Relaxed structures from a DFT study of CH3O adsorbed on Al-terminated θ-CuAl2(001)

They can include metastable forms and reference structures, such as a clean host or a free molecule. Learned potentials proposed many of the starting structures, and made any amorphous part.

A slab (Al64CCu24H3O), relaxed in rev-vdW-DF2 with the first 48 atoms held:
93
Lattice="12.0884 0 0 0 12.0884 0 0 0 22.5" pbc="T T F"
Al 3.979 0.957 6
Al 10.023 0.957 6
Al 0.957 2.065 6
Al 7.001 2.065 6
Al 5.088 3.979 6
Al 11.132 3.979 6
Al 2.065 5.088 6
Al 8.11 5.088 6
Al 3.979 7.001 6
Al 10.023 7.001 6
Al 0.957 8.11 6
Al 7.001 8.11 6
Al 5.088 10.023 6
Al 11.132 10.023 6
Al 2.065 11.132 6
Al 8.11 11.132 6
Cu 0 0 7.218
Cu 6.044 0 7.218
Cu 3.022 3.022 7.218
Cu 9.066 3.022 7.218
Cu 0 6.044 7.218
Cu 6.044 6.044 7.218
Cu 3.022 9.066 7.218
Cu 9.066 9.066 7.218
Al 2.065 0.957 8.435
Al 8.11 0.957 8.435
Al 5.088 2.065 8.435
Al 11.132 2.065 8.435
Al 0.957 3.979 8.435
Al 7.001 3.979 8.435
Al 3.979 5.088 8.435
Al 10.023 5.088 8.435
Al 2.065 7.001 8.435
Al 8.11 7.001 8.435
Al 5.088 8.11 8.435
Al 11.132 8.11 8.435
Al 0.957 10.023 8.435
Al 7.001 10.023 8.435
Al 3.979 11.132 8.435
Al 10.023 11.132 8.435
Cu 0 0 9.653
Cu 6.044 0 9.653
Cu 3.022 3.022 9.653
Cu 9.066 3.022 9.653
Cu 0 6.044 9.653
Cu 6.044 6.044 9.653
Cu 3.022 9.066 9.653
Cu 9.066 9.066 9.653
Al 5.122 9.989 10.749
Al 3.966 0.943 10.847
Al 10.013 0.939 10.82
Al 0.923 2.1 10.75
Al 7.005 2.086 10.81
Al 5.108 3.984 10.81
Al 11.133 3.978 10.826
Al 2.08 5.093 10.823
Al 8.122 5.1 10.807
Al 3.96 6.991 10.82
Al 10.011 6.989 10.809
Al 0.935 8.107 10.813
Al 7 8.111 10.826
Al 11.129 10.002 10.813
Al 8.115 11.147 10.823
Al 2.079 11.145 10.854
Cu 6.036 0.03 12.136
Cu 3.052 3.014 12.135
Cu 9.09 3.02 12.12
Cu -0.001 6.022 12.123
Cu 6.042 6.069 12.121
Cu 2.991 9.066 12.128
Cu 9.043 9.067 12.124
Cu 0.001 12.058 12.128
Al 5.245 2.224 13.027
Al 8.153 0.937 13.106
Al 1.993 1.02 13.05
Al 11.176 2.074 13.104
Al 0.946 3.932 13.107
Al 3.959 5.13 13.107
Al 9.993 5.115 13.104
Al 2.081 6.958 13.108
Al 8.138 6.971 13.103
Al 5.095 8.154 13.104
Al 0.821 9.888 13.051
Al 6.953 10.013 13.107
Al 4.049 11.049 13.055
Al 9.982 11.148 13.109
Al 7.083 4.061 13.163
Al 11.07 8.049 13.151
O 2.993 12.053 14.253
C 3.348 0.321 15.61
H 4.211 1.007 15.614
H 2.488 0.812 16.086
H 3.6 11.494 16.163

A slab (Al64CCu24H3O), relaxed in rev-vdW-DF2 with the first 48 atoms held:
93
Lattice="12.0884 0 0 0 12.0884 0 0 0 22.5" pbc="T T F"
Al 3.979 0.957 6
Al 10.023 0.957 6
Al 0.957 2.065 6
Al 7.001 2.065 6
Al 5.088 3.979 6
Al 11.132 3.979 6
Al 2.065 5.088 6
Al 8.11 5.088 6
Al 3.979 7.001 6
Al 10.023 7.001 6
Al 0.957 8.11 6
Al 7.001 8.11 6
Al 5.088 10.023 6
Al 11.132 10.023 6
Al 2.065 11.132 6
Al 8.11 11.132 6
Cu 0 0 7.218
Cu 6.044 0 7.218
Cu 3.022 3.022 7.218
Cu 9.066 3.022 7.218
Cu 0 6.044 7.218
Cu 6.044 6.044 7.218
Cu 3.022 9.066 7.218
Cu 9.066 9.066 7.218
Al 2.065 0.957 8.435
Al 8.11 0.957 8.435
Al 5.088 2.065 8.435
Al 11.132 2.065 8.435
Al 0.957 3.979 8.435
Al 7.001 3.979 8.435
Al 3.979 5.088 8.435
Al 10.023 5.088 8.435
Al 2.065 7.001 8.435
Al 8.11 7.001 8.435
Al 5.088 8.11 8.435
Al 11.132 8.11 8.435
Al 0.957 10.023 8.435
Al 7.001 10.023 8.435
Al 3.979 11.132 8.435
Al 10.023 11.132 8.435
Cu 0 0 9.653
Cu 6.044 0 9.653
Cu 3.022 3.022 9.653
Cu 9.066 3.022 9.653
Cu 0 6.044 9.653
Cu 6.044 6.044 9.653
Cu 3.022 9.066 9.653
Cu 9.066 9.066 9.653
Al 5.122 9.989 10.749
Al 3.966 0.943 10.847
Al 10.013 0.939 10.82
Al 0.923 2.1 10.75
Al 7.005 2.086 10.811
Al 5.108 3.983 10.81
Al 11.133 3.978 10.826
Al 2.08 5.093 10.823
Al 8.121 5.099 10.807
Al 3.96 6.991 10.82
Al 10.011 6.989 10.809
Al 0.935 8.107 10.813
Al 7 8.111 10.826
Al 11.129 10.002 10.813
Al 8.115 11.147 10.823
Al 2.079 11.145 10.854
Cu 6.036 0.03 12.136
Cu 3.052 3.014 12.135
Cu 9.09 3.02 12.12
Cu -0.001 6.022 12.123
Cu 6.042 6.069 12.12
Cu 2.991 9.065 12.128
Cu 9.043 9.067 12.123
Cu 0.001 12.058 12.128
Al 5.244 2.223 13.028
Al 8.152 0.937 13.107
Al 1.993 1.02 13.051
Al 11.176 2.074 13.104
Al 0.946 3.932 13.107
Al 3.96 5.13 13.107
Al 9.993 5.115 13.103
Al 2.081 6.958 13.108
Al 8.137 6.971 13.103
Al 5.096 8.154 13.104
Al 0.821 9.887 13.051
Al 6.954 10.013 13.107
Al 4.049 11.049 13.055
Al 9.981 11.148 13.109
Al 7.082 4.06 13.163
Al 11.07 8.049 13.151
O 2.992 12.052 14.253
C 3.343 0.312 15.613
H 4.224 0.974 15.624
H 2.492 0.825 16.081
H 3.566 11.479 16.169

A slab (Al64CCu24H3O), relaxed in rev-vdW-DF2 with the first 48 atoms held:
93
Lattice="12.0884 0 0 0 12.0884 0 0 0 22.5" pbc="T T F"
Al 3.979 0.957 6
Al 10.023 0.957 6
Al 0.957 2.065 6
Al 7.001 2.065 6
Al 5.088 3.979 6
Al 11.132 3.979 6
Al 2.065 5.088 6
Al 8.11 5.088 6
Al 3.979 7.001 6
Al 10.023 7.001 6
Al 0.957 8.11 6
Al 7.001 8.11 6
Al 5.088 10.023 6
Al 11.132 10.023 6
Al 2.065 11.132 6
Al 8.11 11.132 6
Cu 0 0 7.218
Cu 6.044 0 7.218
Cu 3.022 3.022 7.218
Cu 9.066 3.022 7.218
Cu 0 6.044 7.218
Cu 6.044 6.044 7.218
Cu 3.022 9.066 7.218
Cu 9.066 9.066 7.218
Al 2.065 0.957 8.435
Al 8.11 0.957 8.435
Al 5.088 2.065 8.435
Al 11.132 2.065 8.435
Al 0.957 3.979 8.435
Al 7.001 3.979 8.435
Al 3.979 5.088 8.435
Al 10.023 5.088 8.435
Al 2.065 7.001 8.435
Al 8.11 7.001 8.435
Al 5.088 8.11 8.435
Al 11.132 8.11 8.435
Al 0.957 10.023 8.435
Al 7.001 10.023 8.435
Al 3.979 11.132 8.435
Al 10.023 11.132 8.435
Cu 0 0 9.653
Cu 6.044 0 9.653
Cu 3.022 3.022 9.653
Cu 9.066 3.022 9.653
Cu 0 6.044 9.653
Cu 6.044 6.044 9.653
Cu 3.022 9.066 9.653
Cu 9.066 9.066 9.653
Al 6.966 8.144 10.749
Al 3.967 0.945 10.807
Al 10.008 0.951 10.823
Al 0.955 2.066 10.826
Al 6.98 2.061 10.811
Al 11.165 3.944 10.75
Al 5.083 3.958 10.811
Al 2.075 5.106 10.82
Al 8.123 5.101 10.847
Al 3.973 6.986 10.823
Al 0.96 8.131 10.813
Al 5.088 10.022 10.826
Al 11.153 10.026 10.813
Al 2.078 11.144 10.809
Al 8.128 11.142 10.82
Al 10.009 6.987 10.854
Cu 0 0.023 12.123
Cu 2.998 3.024 12.12
Cu 9.036 3.03 12.135
Cu 6.052 6.014 12.135
Cu -0.001 6.074 12.128
Cu 3.045 9.066 12.123
Cu 9.097 9.067 12.128
Cu 6.046 12.064 12.12
Al 6.844 3.821 13.028
Al 2.095 0.929 13.103
Al 8.129 0.914 13.107
Al 11.142 2.112 13.107
Al 0.912 3.97 13.104
Al 10.099 5.021 13.053
Al 3.936 5.107 13.107
Al 2.107 6.985 13.109
Al 8.042 7.08 13.053
Al 5.135 8.12 13.107
Al 11.267 8.245 13.051
Al 6.993 9.979 13.104
Al 3.951 11.161 13.103
Al 10.007 11.174 13.108
Al 5.006 1.984 13.163
Al 1.018 10.084 13.151
O 9.098 6.079 14.253
H 7.934 4.991 15.625
C 8.75 5.733 15.614
H 9.635 5.313 16.112
H 8.429 6.642 16.141
